Relaxed surfaces of Cs3AlSn2Cu2S8 (P422)

Miller indices refer to the conventional cell with roughly a = 9.0 Å, c = 12.5 Å. A slab's termination, or an adsorbate's site, needn't be the most stable one. Unless it was free, the lattice is the bulk crystal's, which may come from another functional.

A (110) slab (4 Al, 12 Cs, 8 Cu, 32 S and 8 Sn atoms), relaxed in r2SCAN with the first 18 atoms held:
64
Lattice="12.3345 0 0 0 12.5084 0 0 0 28.7145" pbc="T T F"
Cu 2.18 6.254 12.177
Cu 10.154 6.254 12.177
S 9.313 1.47 13.013
S 3.022 11.038 13.013
S 3.116 4.6 13.219
S 9.218 7.909 13.219
Cs 0 0 14.357
Cs 6.167 2.39 14.357
Cs 0 3.684 14.357
Cs 6.167 6.254 14.357
Cs 0 8.824 14.357
Cs 6.167 10.118 14.357
S 9.218 4.6 15.495
S 3.116 7.909 15.495
S 3.022 1.47 15.702
S 9.313 11.038 15.702
Cu 2.18 6.254 16.538
Cu 10.154 6.254 16.538
Cs 6.167 0 8.545
Cs 0.115 3.152 8.563
Cs 12.22 9.357 8.563
S 3.313 4.527 9.303
S 9.021 7.981 9.303
S 9.36 1.451 9.521
S 2.974 11.057 9.521
Cu 4.152 6.227 10.362
Cu 8.182 6.282 10.362
S 7.222 4.524 11.178
S 5.113 7.984 11.178
Al 9.326 0.005 11.29
S 4.818 1.371 11.325
S 1.355 1.547 11.308
Sn 3.201 3.2 11.277
Sn 9.203 3.202 11.272
S 11.157 4.605 11.261
S 1.177 7.903 11.261
Sn 3.132 9.306 11.272
Sn 9.134 9.308 11.277
S 10.98 10.962 11.308
S 7.516 11.138 11.325
Al 3.009 12.504 11.29
S 7.558 1.416 17.445
S 11.038 1.493 17.435
Sn 3.037 3.174 17.445
Sn 9.278 3.165 17.425
S 1.122 4.609 17.412
S 11.212 7.899 17.412
Sn 3.056 9.343 17.425
Sn 9.298 9.335 17.445
S 1.297 11.015 17.435
S 4.777 11.092 17.445
Al 3.003 0.011 17.464
S 5.036 4.527 17.482
S 7.299 7.981 17.482
Al 9.332 12.498 17.464
Cu 8.231 6.226 18.322
Cu 4.103 6.282 18.322
S 3.029 1.487 19.201
S 9.306 11.021 19.201
S 9.091 4.559 19.394
S 3.244 7.949 19.394
Cs 0 6.254 20.096
Cs 6.158 2.823 20.209
Cs 6.177 9.685 20.209

A (112) slab (6 Al, 18 Cs, 12 Cu, 48 S and 12 Sn atoms), relaxed in r2SCAN with the first 34 atoms held:
96
Lattice="12.3345 0 0 0 17.567 0 0 0 29.554" pbc="T T F"
Al 3.084 11.072 12.581
Al 9.251 11.072 12.581
S 9.189 8.804 12.788
S 3.116 17.311 12.805
Cs 0 15.86 12.972
Cs 0 7.205 13.099
Cu 2.18 1.654 13.224
Cu 10.154 1.654 13.224
S 10.99 12.162 13.569
S 1.138 3.489 13.72
S 7.512 12.075 13.658
S 5.029 3.443 13.766
S 9.218 15.713 14.426
Sn 3.084 4.466 14.729
Sn 9.251 4.466 14.729
S 3.146 6.916 14.702
Cs 6.167 0.123 14.777
Cs 6.167 8.907 14.777
Sn 3.084 13.347 14.825
Sn 9.251 13.347 14.825
S 3.146 10.897 14.852
S 9.218 2.1 15.128
S 1.138 14.324 15.834
S 5.029 14.37 15.788
S 7.512 5.738 15.896
S 10.99 5.651 15.985
Cu 2.18 16.159 16.329
Cu 10.154 16.159 16.329
Cs 0 10.608 16.455
Cs 0 1.953 16.582
S 3.116 0.502 16.749
S 9.189 9.009 16.766
Al 3.084 6.741 16.973
Al 9.251 6.741 16.973
Cs 6.317 2.064 8.147
S 3.095 13.136 8.1
Cs 6.063 11.512 8.51
Al 3.132 15.108 8.781
S 9.141 3.961 8.881
S 7.425 7.83 8.897
Cu 8.874 6.055 8.991
S 4.875 16.423 9.256
S 10.729 7.305 9.432
Cu 5.414 7.355 9.426
S 1.386 16.36 9.379
S 3.332 2.457 9.935
S 3.453 6.777 10.019
Sn 3.144 9.245 9.972
Cs 0.059 12.905 9.967
Cs 0.198 4.232 10.118
S 9.217 11.238 10.293
S 9.281 15.447 10.34
Sn 3.127 0.134 10.445
Sn 9.165 8.814 10.361
Cu 8.732 3.347 10.922
Sn 9.319 0.054 11.015
S 7.462 1.483 11.357
S 11.338 1.206 11.491
S 1.369 10.014 11.571
S 4.891 10.167 11.571
Cu 4.088 2.866 11.914
Cs 6.191 14.815 12.073
Cs 6.287 6.16 12.294
S 9.489 4.867 12.389
S 2.961 13.361 12.39
S 2.961 4.452 17.164
S 9.489 12.946 17.165
Cs 6.287 11.653 17.26
Cs 6.191 2.998 17.481
Cu 4.088 14.947 17.64
S 4.891 7.646 17.983
S 1.369 7.799 17.983
S 11.338 16.607 18.063
S 7.462 16.33 18.197
Sn 9.319 0.192 18.539
Cu 8.732 14.466 18.632
Sn 3.127 0.112 19.109
S 9.281 2.366 19.214
Sn 9.165 8.999 19.193
S 9.217 6.575 19.261
Cs 0.198 13.581 19.436
S 3.453 11.036 19.535
Cs 0.059 4.909 19.587
Sn 3.144 8.568 19.582
S 3.332 15.356 19.619
Cu 5.414 10.458 20.128
S 10.729 10.508 20.122
S 1.386 1.453 20.174
S 4.875 1.39 20.298
Cu 8.874 11.758 20.563
S 7.425 9.983 20.657
S 9.141 13.852 20.673
Al 3.132 2.705 20.773
Cs 6.063 6.301 21.044
Cs 6.317 15.749 21.407
S 3.095 4.677 21.454

A (110) slab (4 Al, 12 Cs, 8 Cu, 32 S and 8 Sn atoms), relaxed in r2SCAN with the first 18 atoms held:
64
Lattice="12.3345 0 0 0 12.5084 0 0 0 27.5763" pbc="T T F"
S 3.146 1.47 11.875
S 9.189 11.038 11.875
S 9.283 4.6 12.081
S 3.051 7.909 12.081
Cs 6.167 0 13.219
Cs 0 2.39 13.219
Cs 6.167 3.684 13.219
Cs 0 6.254 13.219
Cs 6.167 8.824 13.219
Cs 0 10.118 13.219
S 3.051 4.6 14.357
S 9.283 7.909 14.357
S 9.189 1.47 14.563
S 3.146 11.038 14.563
Cu 3.987 6.254 15.399
Cu 8.348 6.254 15.399
S 4.823 1.47 16.241
S 7.512 11.038 16.241
S 2.867 1.538 8.38
S 9.467 10.97 8.38
S 9.442 4.861 8.694
S 2.893 7.647 8.694
Cu 11.187 5.83 9.6
Cu 1.148 6.678 9.6
Al 3.006 0.073 10.077
Sn 2.877 3.194 10.085
Sn 9.457 9.315 10.085
Al 9.328 12.436 10.077
S 11.123 1.335 10.175
S 7.602 1.431 10.178
Sn 9.415 3.005 10.247
S 4.782 4.643 10.212
S 7.552 7.866 10.212
Sn 2.92 9.503 10.247
S 4.733 11.077 10.178
S 1.211 11.174 10.175
S 0.825 4.6 10.343
S 11.51 7.909 10.343
Cu 8.646 6.043 10.475
Cu 3.689 6.466 10.475
Al 9.255 0.034 16.28
Sn 3.12 3.2 16.273
Sn 9.625 3.258 16.277
Sn 2.709 9.25 16.277
Sn 9.214 9.308 16.273
Al 3.08 12.474 16.28
S 1.347 1.525 16.402
S 7.453 4.557 16.395
S 4.881 7.951 16.395
S 10.987 10.984 16.402
S 11.607 5.401 16.485
S 0.727 7.107 16.485
Cu 2.338 5.977 17.365
Cu 9.997 6.532 17.365
S 9.356 1.304 18.17
S 2.979 11.204 18.17
S 3.266 4.334 18.455
S 9.069 8.175 18.455
Cs 6.167 6.254 18.808
Cs 6.319 2.39 18.906
Cs 6.016 10.118 18.906
Cs 0 0 19.046
Cs 12.25 3.715 19.047
Cs 0.085 8.794 19.047

A (100) slab (4 Al, 12 Cs, 8 Cu, 32 S and 8 Sn atoms), relaxed in r2SCAN with the first 32 atoms held:
64
Lattice="8.7218 0 0 0 12.5084 0 0 0 32.2139" pbc="T T F"
S 2.962 4.6 12.597
S 5.759 7.909 12.597
S 5.547 1.47 12.676
Cu 4.361 6.254 12.672
S 3.175 11.038 12.676
Al 4.361 0 13.949
Cs 0 2.39 13.949
Sn 4.361 3.196 13.949
Cs 0 6.254 13.949
Sn 4.361 9.313 13.949
Cs 0 10.118 13.949
S 3.175 1.47 15.223
Cu 4.361 6.254 15.227
S 5.547 11.038 15.223
S 5.759 4.6 15.302
S 2.962 7.909 15.302
S 1.353 4.6 16.912
S 7.369 7.909 16.912
S 7.448 1.47 17.124
S 1.274 11.038 17.124
Al 0 0 18.31
Cs 4.361 0 18.31
Sn 0 3.196 18.31
Cs 4.361 3.684 18.31
Cu 1.277 6.254 18.31
Cu 7.444 6.254 18.31
Cs 4.361 8.824 18.31
Sn 0 9.313 18.31
S 1.274 1.47 19.496
S 7.448 11.038 19.496
S 7.369 4.6 19.709
S 1.353 7.909 19.709
S 1.467 4.683 8.441
S 7.255 7.825 8.441
S 7.504 1.544 8.477
S 1.218 10.964 8.477
Al 0 0 9.63
Cs 4.563 3.823 9.556
Cs 4.159 8.686 9.556
Cs 4.361 0 9.655
Sn 0.112 3.191 9.703
Sn 8.61 9.318 9.703
Cu 7.446 6.248 9.898
Cu 1.276 6.261 9.898
S 1.353 1.4 10.824
S 7.368 11.108 10.824
S 7.452 4.508 11.18
S 1.27 8.001 11.18
S 5.498 1.528 21.308
S 2.908 4.637 21.3
S 5.813 7.871 21.3
S 3.224 10.98 21.308
Cu 4.361 6.254 21.423
Al 4.361 0 22.562
Cs 8.574 2.326 22.617
Cs 0 6.254 22.551
Cs 0.148 10.182 22.617
Sn 4.27 3.186 22.653
Sn 4.451 9.323 22.653
S 3.054 1.401 23.782
S 5.667 11.108 23.782
S 5.672 4.529 24.048
Cu 4.361 6.254 23.976
S 3.05 7.979 24.048

A (210) slab (6 Al, 18 Cs, 12 Cu, 48 S and 12 Sn atoms), relaxed in r2SCAN with the first 39 atoms held:
96
Lattice="12.5084 0 0 0 19.5025 0 0 0 30.0318" pbc="T T F"
S 11.038 3.62 12.582
Cu 6.254 0.808 12.662
S 4.6 3.786 12.736
Cu 6.254 7.23 12.898
S 1.47 6.171 13.432
S 7.909 5.945 13.456
S 1.47 1.341 13.721
S 7.909 1.366 13.946
Al 0 7.801 14.041
Sn 3.196 7.801 14.041
Sn 9.313 7.801 14.041
Cs 0 17.552 14.041
Cs 3.684 17.552 14.041
Cs 8.824 17.552 14.041
S 7.909 14.236 14.135
S 1.47 14.261 14.361
S 1.47 9.431 14.65
S 7.909 9.657 14.625
Cu 6.254 8.372 15.183
S 4.6 11.816 15.345
Cu 6.254 14.794 15.42
S 11.038 11.982 15.5
S 11.038 7.31 15.71
S 4.6 7.155 15.876
Cs 2.39 3.901 15.991
Cs 6.254 3.901 15.991
Cs 10.118 3.901 15.991
Al 0 13.652 15.991
Sn 3.196 13.652 15.991
Sn 9.313 13.652 15.991
S 4.6 0.646 16.106
S 11.038 0.491 16.272
S 11.038 15.321 16.482
Cu 6.254 12.509 16.562
S 4.6 15.487 16.637
Cu 6.254 18.931 16.799
S 1.47 17.872 17.332
S 7.909 17.647 17.357
S 1.47 13.043 17.621
S 4.536 16.235 8.305
S 11.284 16.391 8.547
Cs 2.169 19.087 8.527
Cs 10.167 0.261 8.587
Cs 6.196 19.403 8.674
Cu 6.317 15.115 8.84
S 8.058 13.878 9.194
S 1.518 13.893 9.603
Sn 9.443 15.643 9.995
S 7.932 2.528 10.229
Sn 3.286 15.453 10.205
Al 0.103 15.563 10.212
S 1.43 2.38 10.398
S 8.009 17.448 10.686
S 1.614 17.067 11
Cu 6.392 16.087 11.208
S 4.553 0.109 11.49
Cu 6.286 3.133 11.533
S 11.008 0.256 11.71
S 11.035 15.03 11.749
S 4.777 14.853 11.976
Sn 3.167 2.002 12.093
Sn 9.311 2.017 12.137
Al 12.492 1.95 12.116
S 4.604 8.49 12.228
Cs 2.373 11.596 12.204
Cs 10.175 11.717 12.18
Cs 6.302 11.654 12.258
S 11.036 8.4 12.415
Cs 12.36 9.735 17.826
S 7.911 13.012 17.845
Sn 3.157 0.016 17.928
S 8.053 6.249 17.896
Cs 3.624 9.76 17.862
Sn 9.344 19.467 17.949
Al 12.494 19.464 17.947
Cs 8.507 9.593 18.066
S 1.536 6.661 18.233
S 1.416 1.639 18.509
S 8.014 1.856 18.629
Cu 6.238 0.728 19.105
Cu 6.363 6.811 19.116
S 4.509 4.046 19.205
S 11.3 4.222 19.327
Cs 6.193 15.835 19.599
S 11.038 18.888 19.594
Sn 9.421 5.72 19.803
Sn 3.286 6.034 19.84
Al 0.094 6.005 19.882
S 4.554 19.101 19.853
Cu 6.325 4.5 20.276
S 10.972 7.541 20.34
S 4.854 7.761 20.323
S 1.593 5.557 21.531
Cs 9.84 2.01 21.574
Cs 2.897 2.218 21.569
S 8.014 4.911 21.552
